Relaxed structures from a DFT study of interstitial O near the interface of orthorhombic HfO2(100) on amorphous SiO2

They can include metastable forms and reference structures, such as a clean host or a free molecule. Learned potentials proposed many of the starting structures, and made any amorphous part.

A periodic cell (Hf100O349Si74, charge -1, net moment 1 μB), relaxed in HSE06:
523
Lattice="11.312 11.2991 0 -11.2096 11.2991 0 0 0 25.829" pbc="T T T"
O -0.136 10.25 0.025
O -1.554 19.278 0.012
O -0.022 21.521 0.026
O 2.927 17.31 0.149
O 2.876 6.013 0.175
O -6.315 7.638 0.203
O 4.943 7.63 0.22
O -4.026 8.85 0.25
O -4.503 12.397 0.191
O 6.769 12.371 0.155
O 0.333 6.773 0.325
O 7.245 8.836 0.269
O 9.33 13.206 0.28
O -2.045 13.261 0.308
O 0.4 18.066 0.326
O -8.8 10.924 0.414
O 2.413 10.912 0.364
O 4.925 15.447 0.42
O -6.388 15.426 0.474
Hf -2.185 4.119 0.946
Hf 1.088 4.963 0.942
Hf -8.796 13.149 0.945
Hf 2.434 13.129 0.941
Hf -2.126 15.383 0.954
Hf 1.144 16.256 0.956
Hf -7.702 9.297 1.087
Hf 3.536 9.292 1.058
Hf -0.023 8.601 1.174
Hf -4.457 10.707 1.233
Hf 0.051 19.876 1.183
Hf 4.623 5.867 1.302
Hf 6.811 10.672 1.256
Hf 4.671 17.177 1.275
Hf -3.07 7.387 1.387
Hf 10.486 11.912 1.423
Hf -0.863 11.974 1.377
Hf -5.301 14.096 1.369
Hf 5.929 14.089 1.352
Hf -3.002 18.669 1.405
O -2.517 10.704 1.748
O 8.764 10.714 1.745
O -0.397 3.704 1.842
O -6.987 12.902 1.797
O 4.269 12.903 1.772
O -0.318 14.972 1.843
O -4.706 6.186 1.869
O 1.842 8.438 1.88
O -4.654 17.495 1.895
O 1.912 19.726 1.897
O 0.949 1.101 2.447
O 2.013 3.408 2.431
O -5.939 10.063 2.393
O 5.306 10.059 2.386
O 0.966 12.402 2.424
O 7.722 14.623 2.414
O 2.082 14.687 2.438
O -1.376 7.909 2.538
O -3.531 14.638 2.483
O -2.406 5.594 2.568
O -7.099 7.88 2.637
O 4.141 7.896 2.636
O -2.349 16.902 2.589
O -1.313 19.211 2.554
O 3.218 5.578 2.673
O -0.28 10.203 2.655
O -4.747 12.324 2.737
O 6.511 12.314 2.722
O 3.268 16.87 2.65
O -0.207 21.497 2.663
O 0.722 6.123 2.944
O 0.777 17.415 2.946
O -3.778 8.623 2.989
O 7.481 8.659 2.98
O -8.238 10.674 3.034
O 3.005 10.701 3.003
O 5.347 15.295 3.03
O -1.489 1.626 3.103
O -1.452 12.923 3.12
O -5.911 15.309 3.059
Hf 0.264 2.845 3.6
Hf -4.228 5.1 3.632
Hf 2.409 7.304 3.598
Hf -6.616 11.817 3.593
Hf 4.634 11.81 3.58
Hf 0.315 14.132 3.602
Hf -4.168 16.397 3.65
Hf 2.473 18.599 3.602
Hf -2.023 9.669 3.69
Hf 9.245 9.665 3.698
Hf 5.632 8.56 3.949
Hf 1.24 10.845 3.944
Hf 3.426 4.064 4.013
Hf -0.995 6.286 4.001
Hf -5.621 8.564 3.952
Hf -9.996 10.84 3.972
Hf -3.293 13.118 4.025
Hf 7.974 13.109 4.008
Hf 3.474 15.358 4.003
Hf -0.939 17.578 4.011
O -0.957 4.23 4.515
O -5.455 6.503 4.475
O 5.805 6.513 4.487
O 1.245 8.758 4.492
O -3.192 11.057 4.53
O 8.079 11.063 4.525
O -7.723 13.268 4.465
O 3.548 13.268 4.46
O -0.902 15.524 4.523
O 1.303 20.05 4.5
O 0.514 1.29 5.012
O -1.727 8.082 5.037
O -6.209 10.32 5.013
O 5.051 10.324 5.002
O 0.567 12.582 5.009
O 7.33 14.861 5.044
O -1.676 19.38 5.043
O 2.739 5.816 5.113
O -3.939 14.867 5.083
O 2.795 17.104 5.106
O 1.671 3.543 5.21
O -2.824 5.812 5.194
O -7.332 8.054 5.235
O 3.927 8.061 5.235
O -0.589 10.345 5.24
O 1.729 14.834 5.214
O -2.767 17.11 5.207
O -0.531 21.642 5.241
O -5.052 12.6 5.316
O 6.221 12.6 5.31
O 0.17 6.518 5.718
O -4.34 8.794 5.679
O 6.924 8.799 5.673
O -8.805 11.05 5.717
O 2.458 11.048 5.698
O 9.184 13.329 5.747
O -6.561 15.556 5.729
O 4.712 15.554 5.716
O 0.228 17.814 5.726
O -2.078 13.329 5.761
Hf 0.072 8.604 6.24
Hf 0.127 19.899 6.247
Hf -2.191 4.077 6.27
Hf 4.554 6.33 6.259
Hf -4.434 10.854 6.261
Hf 6.827 10.854 6.257
Hf -8.913 13.097 6.258
Hf 2.35 13.086 6.253
Hf -2.137 15.376 6.282
Hf 4.607 17.623 6.256
Hf 1.358 5.12 6.64
Hf -3.174 7.403 6.575
Hf -7.622 9.642 6.595
Hf 3.633 9.647 6.588
Hf -0.888 11.929 6.593
Hf 10.373 11.932 6.589
Hf 5.887 14.171 6.645
Hf 1.412 16.411 6.644
Hf -3.125 18.703 6.577
Hf -5.373 14.175 6.654
O -4.863 6.212 7.104
O 1.91 8.528 7.123
O -4.811 17.512 7.109
O 1.964 19.826 7.127
O -0.365 3.966 7.159
O -2.621 10.795 7.165
O 8.64 10.796 7.16
O -7.099 13.042 7.184
O 4.164 13.041 7.178
O -0.309 15.263 7.168
O 0.826 1.14 7.574
O -1.399 7.937 7.623
O -5.869 10.208 7.634
O 5.39 10.21 7.627
O 0.879 12.438 7.572
O -1.347 19.235 7.625
O 3.142 5.647 7.678
O -3.596 14.73 7.715
O 7.659 14.732 7.698
O 3.196 16.945 7.674
O -2.516 5.671 7.812
O -6.997 7.949 7.836
O 4.261 7.95 7.834
O -0.264 10.177 7.795
O -2.461 16.969 7.816
O -0.213 21.476 7.792
O 1.983 3.383 7.905
O -4.711 12.459 7.949
O 6.549 12.459 7.947
O 2.037 14.68 7.915
O 0.766 6.244 8.335
O -3.759 8.534 8.324
O 7.501 8.538 8.32
O 0.821 17.541 8.337
O -1.522 1.744 8.412
O -8.191 10.781 8.36
O 3.068 10.785 8.354
O -1.466 13.039 8.419
O -5.968 15.246 8.417
O 5.291 15.244 8.414
Hf 0.182 2.875 8.916
Hf -4.341 5.201 8.884
Hf 2.496 7.404 8.851
Hf -2.067 9.702 8.854
Hf 9.194 9.703 8.85
Hf -6.487 11.94 8.928
Hf 4.772 11.941 8.926
Hf 0.237 14.17 8.922
Hf -4.285 16.499 8.887
Hf 2.55 18.7 8.854
Hf -10.041 10.783 9.124
Hf 1.221 10.783 9.126
Hf -1.092 6.399 9.16
Hf -1.035 17.696 9.161
Hf 3.414 4.025 9.323
Hf -5.58 8.673 9.27
Hf 5.681 8.674 9.265
Hf -3.307 13.217 9.328
Hf 7.951 13.221 9.323
Hf 3.467 15.323 9.33
O 1.21 8.734 9.642
O 1.26 20.03 9.64
O -5.586 6.579 9.673
O 5.681 6.582 9.672
O -0.988 4.333 9.807
O -0.926 15.63 9.816
O -3.014 11.217 9.947
O 8.247 11.221 9.943
O -7.69 13.254 9.969
O 3.574 13.254 9.971
O 0.634 1.221 10.077
O 0.693 12.519 10.08
O 2.724 5.817 10.232
O -1.698 8.14 10.213
O -6.114 10.436 10.223
O 5.144 10.436 10.22
O 2.773 17.115 10.236
O -1.646 19.438 10.209
O -0.59 10.343 10.332
O -0.542 21.642 10.326
O -2.882 5.955 10.372
O -3.933 15.002 10.388
O 7.324 15.005 10.384
O -2.826 17.25 10.368
O -7.39 8.173 10.512
O 3.873 8.169 10.505
O 1.597 3.534 10.587
O -5.047 12.752 10.592
O 6.212 12.754 10.592
O 1.656 14.829 10.611
O -4.289 8.921 10.944
O 6.972 8.924 10.94
O 0.001 6.544 10.995
O -6.573 15.593 11.029
O 4.686 15.596 11.035
O 0.055 17.842 10.999
O -2.155 2.205 11.13
O -9.011 10.812 11.092
O 2.264 10.817 11.094
O -2.1 13.499 11.134
Hf 4.449 6.382 11.41
Hf 0.122 8.636 11.415
Hf 4.492 17.686 11.417
Hf 0.176 19.937 11.409
Hf -2.254 4.264 11.467
Hf -9.047 12.85 11.476
Hf 2.217 12.85 11.486
Hf -2.198 15.559 11.468
Hf -4.554 10.926 11.637
Hf 6.707 10.93 11.635
Hf 9.989 11.709 11.642
Hf -1.27 11.705 11.652
Hf 1.235 5.256 11.82
Hf -3.058 7.537 11.819
Hf 1.277 16.551 11.836
Hf -3.006 18.834 11.809
O -4.901 6.341 12.136
Hf -5.316 14.34 12.074
Hf 5.94 14.344 12.079
O -4.844 17.63 12.133
O 1.817 8.21 12.267
Hf -7.93 9.477 12.286
Hf 3.343 9.467 12.268
O 1.864 19.515 12.278
O -0.445 3.983 12.479
O -0.396 15.274 12.501
O 0.279 1.479 12.576
O -2.829 11.046 12.566
O 8.432 11.05 12.561
O 0.338 12.775 12.578
O 3.012 5.788 12.798
O 3.053 17.093 12.806
O -1.394 8.159 12.862
O -0.306 10.286 12.908
O -7.749 12.285 12.916
O 3.513 12.31 12.936
O -2.446 17.086 12.948
O -1.342 19.457 12.852
O -0.256 21.588 12.898
O -2.501 5.786 12.961
O -6.095 10.351 13.042
O 5.164 10.362 13.04
O -6.658 7.714 13.143
O 4.613 7.714 13.131
O -5.135 12.558 13.091
O 6.129 12.565 13.092
O 1.897 3.27 13.213
O -3.75 15.087 13.191
O 7.503 15.091 13.194
O 1.933 14.567 13.266
Si 0.284 2.869 13.374
Si 0.322 14.152 13.399
Si -5.176 7.203 13.548
Si 6.091 7.197 13.543
O -3.988 8.243 13.524
O 7.276 8.238 13.517
O -6.679 14.698 13.546
O 4.582 14.714 13.557
O 0.807 5.83 13.742
Si -6.433 11.805 13.739
Si 4.831 11.814 13.745
O 0.853 17.134 13.757
Si -0.944 9.252 13.999
Si -0.901 20.556 13.984
Si -3.461 5.137 14.119
O 2.73 9.838 14.14
Si -3.4 16.434 14.11
O -8.545 9.845 14.162
Si 3.158 3.488 14.342
Si 2.284 6.099 14.286
Si 2.329 17.413 14.297
Si 3.214 14.803 14.365
O -4.797 5.985 14.591
O -4.735 17.28 14.588
O -0.252 2.687 14.834
O 0.334 8.693 14.796
O -0.271 13.928 14.835
O 0.365 20.01 14.805
O 2.886 4.859 15.139
Si 1.906 8.899 15.14
O -2.063 9.587 15.118
O 9.174 9.589 15.087
O 2.56 7.412 15.155
O 2.947 16.182 15.152
O 2.589 18.726 15.174
Si 1.934 20.213 15.164
O -6.47 11.96 15.364
O 4.818 11.977 15.372
O -8.388 13.615 15.411
O -2.5 16.274 15.435
O -2.587 4.967 15.463
O 2.921 13.653 15.468
O -10.828 11.603 15.956
O 0.408 11.569 15.959
Si -0.213 1.781 16.168
Si -0.243 13.021 16.174
Si -7.155 13.104 16.321
Si 4.168 13.129 16.344
O -1.79 7.335 16.417
O -1.732 18.646 16.426
O -6.228 14.441 16.477
O 5.124 14.446 16.519
Si -2.054 8.928 16.617
O -1.786 12.804 16.595
O 9.55 12.897 16.58
Si -2.036 20.236 16.584
Si -1.879 5.755 16.702
O 1.845 9.511 16.655
Si -1.828 17.058 16.695
O 1.842 20.82 16.685
O -0.475 5.015 17.026
Si 0.605 10.435 17.125
O -0.438 16.31 17.068
Si 0.606 21.765 17.128
O -3.79 14.352 17.231
O 0.584 2.647 17.271
O 0.546 13.899 17.273
O 7.546 14.368 17.339
O -3.458 9.157 17.44
O 7.748 9.164 17.371
O -0.782 9.607 17.369
O -0.805 20.971 17.358
Si -5.241 14.863 17.685
Si 6.085 14.887 17.743
O -7.59 12.67 17.822
O 3.744 12.688 17.85
Si -2.618 13.439 17.828
Si 8.759 13.472 17.859
O -2.654 16.841 18.042
Si -0.174 3.82 18.09
O -2.645 5.554 18.094
Si -0.212 15.066 18.098
O -5.188 16.437 18.085
O 6.138 16.463 18.138
O -10.422 11.305 18.486
O 0.955 11.252 18.478
O -1.58 14.381 18.645
O -1.511 3.099 18.692
O 8.18 12.23 18.69
O -3.277 12.277 18.707
Si 7.062 8.912 18.847
Si -4.197 8.916 18.896
Si -3.946 17.093 18.935
Si -3.931 5.816 18.997
O -5.717 14.03 18.977
O 5.598 14.058 19.037
O -5.83 8.967 19.115
O 7.254 7.367 19.193
O 5.463 9.089 19.185
O 0.726 4.333 19.296
O -3.913 7.385 19.295
Si -7.006 13.115 19.292
Si 4.299 13.147 19.321
O 0.667 15.488 19.36
O 1.147 18.066 19.619
O 1.31 6.894 19.674
O 7.842 9.894 19.867
O -3.581 9.985 19.935
Si 0.303 10.915 19.922
O -1.252 11.166 19.854
Si -2.818 11.42 20.008
Si 8.508 11.352 19.998
O 0.586 20.589 19.961
Si 0.401 22.177 19.967
O 0.562 9.35 20.097
O -6.559 11.788 20.06
O 4.761 11.843 20.125
O -8.237 8.46 20.214
O 10.079 11.233 20.207
Si 1.233 5.423 20.342
O -7.952 13.935 20.34
O -3.813 5.063 20.414
O 3.1 8.713 20.411
O 3.334 13.957 20.356
O -3.803 16.39 20.36
Si 1.138 16.628 20.362
Si -6.658 8.647 20.494
Si 1.52 19.401 20.456
Si 1.568 8.22 20.571
Si 4.703 8.783 20.608
O 2.719 5.095 20.848
O 2.64 16.375 20.873
O -10.083 11.616 21.117
O 0.934 11.782 21.116
O -6.086 15.492 21.248
O 5.103 15.668 21.189
O -6.076 7.355 21.288
O 5.217 7.43 21.335
O 7.944 12.144 21.259
O -3.044 12.244 21.325
Si 3.579 3.856 21.395
Si 3.594 15.203 21.396
O 0.263 5.478 21.643
O -6.465 9.786 21.61
Si -6.505 11.385 21.633
O 5.061 9.92 21.711
Si 4.699 11.482 21.705
Si -4.576 15.84 21.664
Si 6.606 15.916 21.679
O 0.212 16.719 21.689
O 1.064 19.166 21.997
O 1.098 7.906 22.091
O -3.777 14.53 22.1
O 7.241 14.549 22.232
O 3.245 11.721 22.294
O -7.843 11.849 22.381
O -5.238 11.993 22.355
Si 7.235 12.958 22.418
Si -9.432 11.931 22.547
Si 1.679 11.973 22.519
O 5.732 12.386 22.558
Si -3.9 12.94 22.555
O -4.783 5.757 22.83
Si 0.483 6.584 22.812
O -4.704 17.01 22.794
Si 0.482 17.874 22.8
Si -5.813 7.014 22.852
Si 5.491 6.97 22.869
O 3.292 3.675 22.982
O 3.396 14.967 22.992
O 1.369 2.089 23.127
O 1.418 13.447 23.128
O -0.887 6.728 23.65
O 4.108 6.658 23.633
O 1.2 10.893 23.638
O 4.121 18.001 23.617
O -5.11 8.225 23.697
O 6.199 8.165 23.735
O -9.922 10.85 23.663
O -0.864 18.044 23.668
O -2.809 12.603 23.783
O 8.108 12.702 23.761
O 1.658 17.531 23.833
O 1.632 6.191 23.857
O -4.883 13.652 23.962
Si 2.475 2.835 24.098
Si 2.545 14.141 24.104
Si 2.848 6.934 24.644
Si 2.867 18.26 24.64
O -7.931 13.033 24.942
O 3.341 13.026 24.931
O 2.676 8.464 25.131
Si -3.456 13.302 25.104
Si -1.11 6.431 25.245
Si -5.395 8.679 25.204
Si 5.878 8.654 25.222
Si -10.08 11.062 25.238
Si 1.107 11.086 25.22
O 2.703 19.78 25.156
Si 7.955 13.216 25.257
Si -1.059 17.725 25.26
O 1.852 3.575 25.462
O -0.625 4.785 25.505
O 1.929 14.872 25.476
O -0.561 16.084 25.521
O -6.071 10.095 25.605
O 5.208 10.081 25.599
O 7.465 14.713 25.616
O 0.615 12.554 25.738
O -3.799 14.801 25.738
O 0.597 1.223 25.752
O -2.657 5.888 25.797
O -1.618 7.976 25.819
O -2.593 17.189 25.817
